Cs2SnCl4I2 (I4/mmm)

Cs2SnCl4I2 was modelled from Cs2SnBr4I2 (Immm; itself a constructed crystal) by replacing Br by Cl.

The geometry is from r2SCAN (our DFT code, 500 eV cutoff) under symmetry constraints. Single-point runs followed with the hybrid HSE06 (VASP). Values from PBEsol (our DFT code) follow a separate relaxation.

Computing times, on virtual CPUs of a shared AMD EPYC server
Method | k-points | One run
r2SCAN (our DFT code) | 4×4×4 | 56 s on 1 CPU
PBEsol (our DFT code) | 4×4×4 | 30 s on 1 CPU
r2SCAN+D3(BJ)-ATM+SOC (our DFT code) | 4×4×4 | 61 s on 2 CPUs
TASK (VASP) | 4×4×4 | not given
revM11 (VASP) | 2×2×2 | not given
HSE06 (VASP) | 2×2×2 | not given
One run is the wall time to compute the 9-atom cell from scratch, at fixed geometry with those k-points, plus any analysis of its bands, orbitals and charges, which differs between methods.

Spin-orbit coupling is left out of the properties listed below, though the crystal holds I. The formation energy's elemental references include the I2 molecule.

The crystal is tetragonal, I4/mmm (No. 139), with a = 8.017 Å, c = 10.305 Å. Its sites are Cl 8h (0.281, 0.281, 0); Sn 2b (0, 0, 1/2); I 4e (0, 0, 0.2254); Cs 4d (0, 1/2, 1/4). Sn has 4 Cl at 2.48 and 2 I at 2.83 Å.

Property | r2SCAN | HSE06 | PBEsol
Band gap (eV) | 1.70 | 2.36 | 1.16
Formation energy (eV/atom) | −1.596 | n/a | −1.436
Volume per atom (Å³) | 36.79 | n/a | 34.99
Mean static permittivity | 6.8 | n/a | n/a
Bulk modulus (GPa) | n/a | n/a | 11
Harmonic-mean electron mass (m_e) | 0.447 | n/a | 0.376

In r2SCAN the gap is direct; the valence edge is mainly I p and Cl p; the conduction edge is mainly Sn s and Cl p. revM11 typically makes a semiconductor's gap 4.3 eV too wide. The hybrid revM11 in the program VASP disagrees on the band gap, giving 6.94 eV. Local-orbital LDA in the program CP2K disagrees on the volume per atom, giving 32.24 Å³.

At 0 K, r2SCAN finds no imaginary vibration at the zone centre.